Relaxed structures from a DFT study of Al on Si's site at the Lomer edge dislocation in Si (Fd-3m)

They can include metastable forms and reference structures, such as a clean host or a free molecule. Learned potentials proposed many of the starting structures, and made any amorphous part.

Carriers that the clean core traps (Si560, charge +2), relaxed in r2SCAN:
560
Lattice="19.118 -19.3038 -1.9265 19.1181 19.3038 1.9234 0 0 15.3992" pbc="T T T"
Si 19.198 -17.252 -0.002
Si 21.212 -15.867 -0.003
Si 17.385 -15.845 -0.003
Si 15.894 -11.682 -0.003
Si 19.627 -11.741 -0.003
Si 23.468 -11.732 -0.003
Si 12.126 -11.557 -0.002
Si 25.448 -10.368 -0.003
Si 10.195 -10.289 -0.001
Si 14.051 -10.292 -0.002
Si 17.782 -10.319 -0.003
Si 21.55 -10.345 -0.003
Si 8.269 -6.468 0
Si 12.11 -6.469 -0.001
Si 15.821 -6.306 -0.003
Si 19.529 -6.191 -0.003
Si 23.397 -6.166 -0.003
Si 27.352 -6.036 -0.002
Si 31.276 -6.037 -0.003
Si 10.191 -5.232 0
Si 6.487 -5.016 0.001
Si 13.896 -5.016 -0.002
Si 17.58 -4.81 -0.003
Si 21.397 -4.804 -0.003
Si 25.29 -4.74 -0.003
Si 33.336 -4.742 -0.002
Si 29.315 -4.574 -0.002
Si 9 -1.237 0
Si 11.381 -1.239 0
Si 5.41 -0.761 0
Si 14.97 -0.761 -0.002
Si 1.54 -0.708 0
Si 18.844 -0.708 -0.002
Si 22.724 -0.669 -0.003
Si 35.903 -0.669 -0.003
Si 26.669 -0.549 -0.003
Si 31.963 -0.549 -0.003
Si 18.844 -18.594 1.923
Si 17.579 -14.489 1.922
Si 21.394 -14.496 1.922
Si 19.529 -13.108 1.922
Si 23.394 -13.134 1.922
Si 15.825 -12.995 1.922
Si 10.191 -9.01 1.924
Si 14.048 -9.008 1.923
Si 17.782 -8.982 1.921
Si 21.551 -8.954 1.922
Si 25.449 -8.934 1.922
Si 29.313 -8.927 1.922
Si 8.26 -7.742 1.925
Si 12.126 -7.742 1.924
Si 15.895 -7.618 1.923
Si 19.627 -7.559 1.922
Si 23.469 -7.568 1.922
Si 27.376 -7.484 1.922
Si 10.189 -3.988 1.925
Si 6.582 -3.716 1.925
Si 13.797 -3.717 1.923
Si 17.381 -3.454 1.921
Si 21.214 -3.433 1.921
Si 25.166 -3.343 1.922
Si 33.463 -3.345 1.922
Si 29.316 -3.114 1.922
Si 8.503 -2.47 1.924
Si 11.878 -2.471 1.925
Si 4.983 -2.092 1.925
Si 15.398 -2.091 1.924
Si 19.2 -2.049 1.923
Si 23.061 -2.02 1.922
Si 35.566 -2.021 1.922
Si 27.063 -1.897 1.922
Si 31.568 -1.897 1.922
Si 7.937 1.899 1.924
Si 12.445 1.898 1.924
Si 3.938 2.023 1.924
Si 16.447 2.021 1.924
Si 20.308 2.05 1.923
Si 24.109 2.093 1.923
Si 34.519 2.095 1.921
Si 27.628 2.475 1.922
Si 31.001 2.474 1.922
Si 10.19 3.114 1.924
Si 6.042 3.347 1.924
Si 14.342 3.344 1.925
Si 18.294 3.434 1.925
Si 22.127 3.456 1.925
Si 25.709 3.721 1.923
Si 32.921 3.72 1.921
Si 29.315 3.992 1.922
Si 8.257 7.485 1.924
Si 12.13 7.484 1.924
Si 16.037 7.569 1.924
Si 19.878 7.56 1.925
Si 23.61 7.622 1.924
Si 27.378 7.747 1.922
Si 10.194 8.927 1.924
Si 14.057 8.934 1.924
Si 17.955 8.955 1.924
Si 21.723 8.984 1.925
Si 25.456 9.013 1.924
Si 23.679 12.998 1.924
Si 16.111 13.135 1.924
Si 19.975 13.11 1.924
Si 18.109 14.498 1.924
Si 21.924 14.492 1.924
Si 19.198 -17.252 3.848
Si 21.211 -15.867 3.847
Si 17.384 -15.845 3.847
Si 15.894 -11.682 3.847
Si 19.628 -11.74 3.847
Si 23.468 -11.732 3.847
Si 12.126 -11.557 3.848
Si 25.448 -10.368 3.848
Si 10.195 -10.289 3.849
Si 14.052 -10.292 3.848
Si 17.782 -10.319 3.847
Si 21.55 -10.345 3.847
Si 8.269 -6.468 3.849
Si 12.11 -6.469 3.849
Si 15.822 -6.306 3.847
Si 19.529 -6.191 3.846
Si 23.397 -6.166 3.847
Si 27.352 -6.036 3.847
Si 31.276 -6.037 3.847
Si 10.191 -5.232 3.85
Si 13.897 -5.016 3.848
Si 17.58 -4.809 3.847
Si 21.397 -4.804 3.847
Si 25.291 -4.74 3.847
Si 33.337 -4.742 3.847
Si 29.314 -4.574 3.847
Si 9 -1.238 3.849
Si 11.381 -1.239 3.85
Si 5.41 -0.761 3.85
Si 14.97 -0.761 3.848
Si 1.54 -0.708 3.849
Si 18.844 -0.708 3.848
Si 22.724 -0.669 3.847
Si 35.903 -0.669 3.847
Si 26.669 -0.549 3.847
Si 31.962 -0.548 3.847
Si 7.541 0.551 3.849
Si 12.839 0.55 3.849
Si 3.6 0.672 3.849
Si 16.785 0.67 3.849
Si 20.664 0.709 3.849
Si 24.538 0.762 3.848
Si 34.093 0.763 3.846
Si 28.124 1.243 3.846
Si 30.504 1.241 3.847
Si 10.192 4.574 3.849
Si 6.169 4.743 3.849
Si 14.217 4.741 3.849
Si 18.11 4.805 3.849
Si 21.927 4.811 3.849
Si 25.609 5.02 3.848
Si 33.017 5.02 3.845
Si 29.313 5.236 3.846
Si 8.23 6.038 3.849
Si 12.154 6.036 3.849
Si 16.11 6.166 3.849
Si 19.978 6.192 3.85
Si 23.684 6.309 3.849
Si 27.395 6.474 3.847
Si 31.235 6.473 3.847
Si 17.956 10.346 3.849
Si 21.722 10.321 3.85
Si 25.453 10.296 3.848
Si 14.058 10.368 3.849
Si 16.037 11.733 3.849
Si 19.877 11.742 3.849
Si 23.61 11.685 3.849
Si 12.131 11.82 3.849
Si 22.118 15.848 3.849
Si 18.291 15.868 3.849
Si 20.305 17.254 3.848
Si 6.487 -5.016 3.85
Si 18.844 -18.593 5.773
Si 17.579 -14.489 5.772
Si 21.394 -14.497 5.772
Si 19.529 -13.108 5.772
Si 23.394 -13.135 5.772
Si 15.824 -12.995 5.772
Si 10.191 -9.01 5.773
Si 14.048 -9.008 5.773
Si 17.782 -8.982 5.771
Si 21.551 -8.954 5.772
Si 25.45 -8.933 5.772
Si 29.313 -8.927 5.772
Si 8.26 -7.742 5.775
Si 12.126 -7.742 5.774
Si 15.895 -7.618 5.773
Si 19.628 -7.559 5.772
Si 23.47 -7.568 5.772
Si 27.376 -7.483 5.772
Si 10.189 -3.988 5.774
Si 6.582 -3.716 5.775
Si 13.797 -3.717 5.773
Si 17.381 -3.454 5.771
Si 21.214 -3.434 5.771
Si 25.166 -3.343 5.771
Si 33.463 -3.345 5.772
Si 29.316 -3.114 5.772
Si 8.503 -2.47 5.774
Si 11.878 -2.471 5.775
Si 4.983 -2.092 5.775
Si 15.398 -2.091 5.773
Si 19.2 -2.049 5.773
Si 23.061 -2.02 5.772
Si 35.566 -2.021 5.772
Si 27.063 -1.897 5.772
Si 31.568 -1.897 5.772
Si 7.937 1.899 5.774
Si 12.445 1.898 5.774
Si 3.937 2.023 5.774
Si 16.447 2.021 5.774
Si 20.308 2.05 5.773
Si 24.11 2.093 5.773
Si 34.519 2.095 5.771
Si 27.627 2.475 5.771
Si 31.001 2.474 5.771
Si 10.19 3.114 5.774
Si 6.041 3.346 5.774
Si 14.342 3.344 5.775
Si 18.294 3.434 5.775
Si 22.127 3.456 5.775
Si 25.708 3.721 5.773
Si 32.921 3.72 5.77
Si 29.315 3.992 5.771
Si 8.257 7.485 5.774
Si 12.13 7.484 5.774
Si 16.037 7.569 5.774
Si 19.878 7.56 5.774
Si 23.611 7.622 5.773
Si 27.378 7.747 5.772
Si 10.194 8.928 5.774
Si 14.057 8.934 5.774
Si 17.955 8.955 5.774
Si 21.723 8.984 5.775
Si 25.456 9.012 5.773
Si 23.679 12.998 5.774
Si 16.111 13.135 5.774
Si 19.975 13.11 5.774
Si 18.11 14.498 5.774
Si 21.924 14.492 5.774
Si 19.198 -17.252 7.698
Si 21.212 -15.867 7.697
Si 17.385 -15.845 7.697
Si 15.894 -11.682 7.697
Si 19.627 -11.741 7.697
Si 23.468 -11.732 7.697
Si 12.126 -11.557 7.697
Si 25.448 -10.368 7.697
Si 10.195 -10.289 7.699
Si 14.051 -10.292 7.698
Si 17.782 -10.319 7.696
Si 21.55 -10.345 7.697
Si 8.269 -6.468 7.699
Si 12.11 -6.469 7.699
Si 15.822 -6.306 7.697
Si 19.529 -6.191 7.696
Si 23.397 -6.166 7.697
Si 27.352 -6.036 7.697
Si 31.276 -6.037 7.697
Si 10.191 -5.232 7.699
Si 6.487 -5.016 7.7
Si 13.897 -5.016 7.698
Si 17.58 -4.81 7.697
Si 21.397 -4.804 7.697
Si 25.291 -4.74 7.697
Si 33.337 -4.742 7.697
Si 29.314 -4.574 7.697
Si 9 -1.237 7.699
Si 11.381 -1.239 7.7
Si 5.41 -0.761 7.7
Si 14.97 -0.761 7.698
Si 1.54 -0.708 7.699
Si 18.844 -0.708 7.697
Si 22.724 -0.669 7.697
Si 35.903 -0.669 7.696
Si 26.669 -0.549 7.697
Si 31.962 -0.548 7.697
Si 7.541 0.551 7.699
Si 12.839 0.55 7.699
Si 3.6 0.672 7.699
Si 16.785 0.67 7.699
Si 20.664 0.709 7.699
Si 24.538 0.762 7.698
Si 34.093 0.763 7.696
Si 28.124 1.243 7.696
Si 30.504 1.241 7.696
Si 10.192 4.574 7.699
Si 6.169 4.744 7.698
Si 14.217 4.741 7.699
Si 18.11 4.805 7.699
Si 21.927 4.811 7.699
Si 25.609 5.02 7.698
Si 33.016 5.02 7.695
Si 29.313 5.236 7.696
Si 8.23 6.038 7.699
Si 12.154 6.036 7.699
Si 16.11 6.167 7.699
Si 19.978 6.192 7.7
Si 23.684 6.309 7.699
Si 27.394 6.473 7.697
Si 31.235 6.473 7.696
Si 17.955 10.346 7.699
Si 21.722 10.321 7.699
Si 25.453 10.296 7.698
Si 14.058 10.368 7.699
Si 16.037 11.733 7.699
Si 19.877 11.743 7.699
Si 23.61 11.685 7.699
Si 12.131 11.819 7.699
Si 22.118 15.848 7.699
Si 18.292 15.868 7.699
Si 20.305 17.254 7.698
Si 18.844 -18.594 9.623
Si 17.579 -14.489 9.622
Si 21.394 -14.496 9.622
Si 19.529 -13.108 9.622
Si 23.394 -13.134 9.622
Si 15.825 -12.995 9.622
Si 10.191 -9.01 9.623
Si 14.048 -9.008 9.622
Si 17.782 -8.982 9.621
Si 21.551 -8.954 9.621
Si 25.449 -8.934 9.622
Si 29.313 -8.927 9.622
Si 8.26 -7.742 9.624
Si 12.126 -7.742 9.624
Si 15.895 -7.618 9.622
Si 19.627 -7.56 9.621
Si 23.469 -7.569 9.622
Si 27.376 -7.484 9.622
Si 10.189 -3.988 9.624
Si 6.582 -3.716 9.625
Si 13.797 -3.717 9.623
Si 17.381 -3.454 9.621
Si 21.214 -3.433 9.621
Si 25.166 -3.343 9.621
Si 33.463 -3.345 9.622
Si 29.316 -3.114 9.622
Si 8.503 -2.47 9.624
Si 11.878 -2.471 9.624
Si 4.983 -2.092 9.625
Si 15.398 -2.091 9.623
Si 19.2 -2.049 9.623
Si 23.061 -2.02 9.622
Si 35.566 -2.021 9.621
Si 27.063 -1.897 9.622
Si 31.568 -1.897 9.621
Si 7.937 1.899 9.624
Si 12.445 1.898 9.624
Si 3.938 2.023 9.624
Si 16.447 2.021 9.624
Si 20.308 2.05 9.623
Si 24.109 2.093 9.622
Si 34.519 2.095 9.62
Si 27.628 2.475 9.621
Si 31.001 2.474 9.621
Si 10.19 3.114 9.624
Si 6.042 3.347 9.623
Si 14.342 3.344 9.624
Si 18.294 3.434 9.625
Si 22.127 3.456 9.625
Si 25.709 3.721 9.623
Si 32.921 3.72 9.62
Si 29.315 3.992 9.621
Si 8.257 7.485 9.624
Si 12.13 7.484 9.624
Si 16.037 7.569 9.624
Si 19.878 7.56 9.624
Si 23.61 7.622 9.623
Si 27.378 7.747 9.622
Si 10.194 8.927 9.624
Si 14.057 8.934 9.624
Si 17.955 8.955 9.624
Si 21.723 8.984 9.625
Si 25.456 9.013 9.623
Si 23.679 12.998 9.624
Si 16.111 13.135 9.623
Si 19.975 13.11 9.624
Si 18.11 14.498 9.624
Si 21.924 14.492 9.624
Si 19.198 -17.252 11.547
Si 21.211 -15.867 11.547
Si 17.385 -15.845 11.546
Si 15.894 -11.682 11.547
Si 19.628 -11.74 11.547
Si 23.468 -11.732 11.547
Si 12.126 -11.557 11.547
Si 25.448 -10.368 11.547
Si 10.195 -10.289 11.549
Si 14.051 -10.292 11.548
Si 17.782 -10.319 11.546
Si 21.55 -10.345 11.547
Si 8.269 -6.468 11.549
Si 12.11 -6.469 11.548
Si 15.821 -6.306 11.546
Si 19.529 -6.191 11.546
Si 23.397 -6.166 11.546
Si 27.352 -6.036 11.547
Si 31.276 -6.037 11.547
Si 10.191 -5.232 11.549
Si 13.896 -5.016 11.548
Si 17.58 -4.81 11.547
Si 21.397 -4.804 11.546
Si 25.29 -4.74 11.546
Si 33.336 -4.742 11.547
Si 29.315 -4.574 11.546
Si 9 -1.238 11.549
Si 11.381 -1.239 11.549
Si 5.41 -0.761 11.549
Si 14.97 -0.761 11.548
Si 1.54 -0.708 11.549
Si 18.844 -0.708 11.547
Si 22.724 -0.669 11.547
Si 35.903 -0.669 11.546
Si 26.669 -0.549 11.546
Si 31.962 -0.549 11.546
Si 7.541 0.551 11.549
Si 12.839 0.55 11.549
Si 3.6 0.672 11.549
Si 16.785 0.67 11.549
Si 20.665 0.709 11.548
Si 24.538 0.763 11.548
Si 34.093 0.764 11.545
Si 28.124 1.243 11.546
Si 30.504 1.241 11.546
Si 10.192 4.574 11.549
Si 6.169 4.743 11.548
Si 14.217 4.741 11.549
Si 18.11 4.805 11.549
Si 21.927 4.811 11.549
Si 25.609 5.02 11.547
Si 33.017 5.02 11.545
Si 29.313 5.236 11.546
Si 8.23 6.038 11.549
Si 12.154 6.036 11.549
Si 16.11 6.166 11.549
Si 19.978 6.192 11.549
Si 23.684 6.309 11.549
Si 27.394 6.473 11.547
Si 31.235 6.473 11.546
Si 17.956 10.346 11.549
Si 21.722 10.321 11.549
Si 25.453 10.296 11.548
Si 14.058 10.368 11.548
Si 16.037 11.733 11.548
Si 19.877 11.743 11.549
Si 23.61 11.685 11.549
Si 12.131 11.82 11.548
Si 22.118 15.848 11.549
Si 18.291 15.868 11.549
Si 20.304 17.254 11.548
Si 6.487 -5.016 11.55
Si 18.844 -18.594 13.472
Si 17.579 -14.489 13.471
Si 21.394 -14.497 13.472
Si 19.529 -13.108 13.471
Si 23.394 -13.135 13.472
Si 15.824 -12.995 13.471
Si 10.191 -9.01 13.473
Si 14.048 -9.008 13.472
Si 17.782 -8.982 13.471
Si 21.551 -8.954 13.471
Si 25.45 -8.933 13.472
Si 29.313 -8.927 13.472
Si 8.26 -7.742 13.474
Si 12.126 -7.742 13.474
Si 15.895 -7.618 13.472
Si 19.628 -7.559 13.471
Si 23.47 -7.568 13.472
Si 27.377 -7.483 13.472
Si 10.19 -3.988 13.474
Si 6.583 -3.716 13.475
Si 13.797 -3.717 13.472
Si 17.381 -3.454 13.471
Si 21.213 -3.434 13.471
Si 25.165 -3.343 13.471
Si 33.464 -3.346 13.472
Si 29.318 -3.114 13.472
Si 8.503 -2.47 13.474
Si 11.878 -2.471 13.474
Si 4.984 -2.092 13.474
Si 15.398 -2.091 13.473
Si 19.199 -2.049 13.473
Si 23.061 -2.021 13.472
Si 35.566 -2.021 13.471
Si 27.063 -1.897 13.472
Si 31.568 -1.898 13.471
Si 7.937 1.899 13.474
Si 12.445 1.898 13.474
Si 3.938 2.023 13.474
Si 16.447 2.021 13.474
Si 20.309 2.05 13.473
Si 24.11 2.093 13.472
Si 34.519 2.095 13.47
Si 27.627 2.475 13.471
Si 31.001 2.474 13.471
Si 10.19 3.114 13.474
Si 6.041 3.346 13.473
Si 14.342 3.344 13.474
Si 18.295 3.434 13.475
Si 22.127 3.456 13.474
Si 25.709 3.721 13.473
Si 32.921 3.72 13.47
Si 29.315 3.992 13.471
Si 8.257 7.485 13.473
Si 12.13 7.484 13.473
Si 16.037 7.569 13.474
Si 19.878 7.56 13.474
Si 23.611 7.622 13.473
Si 27.378 7.747 13.472
Si 10.194 8.927 13.473
Si 14.057 8.934 13.473
Si 17.955 8.955 13.474
Si 21.723 8.984 13.474
Si 25.456 9.012 13.473
Si 23.679 12.998 13.474
Si 16.111 13.135 13.473
Si 19.975 13.11 13.474
Si 18.109 14.498 13.474
Si 21.924 14.492 13.474
Si 7.541 0.551 15.399
Si 12.839 0.55 15.399
Si 3.6 0.672 15.399
Si 16.785 0.67 15.399
Si 20.665 0.709 15.398
Si 24.538 0.763 15.398
Si 34.094 0.763 15.396
Si 28.124 1.243 15.396
Si 30.504 1.241 15.396
Si 10.192 4.574 15.398
Si 6.169 4.743 15.398
Si 14.217 4.741 15.399
Si 18.11 4.805 15.399
Si 21.927 4.811 15.399
Si 25.609 5.02 15.397
Si 33.017 5.02 15.395
Si 29.313 5.236 15.396
Si 8.23 6.038 15.398
Si 12.154 6.036 15.398
Si 16.11 6.167 15.399
Si 19.978 6.192 15.399
Si 23.684 6.309 15.399
Si 27.394 6.473 15.397
Si 31.235 6.473 15.396
Si 17.956 10.346 15.399
Si 21.722 10.321 15.399
Si 25.453 10.296 15.397
Si 14.058 10.368 15.398
Si 16.037 11.733 15.398
Si 19.877 11.742 15.399
Si 23.61 11.685 15.399
Si 12.132 11.819 15.398
Si 22.118 15.848 15.398
Si 18.292 15.869 15.398
Si 20.306 17.254 15.398
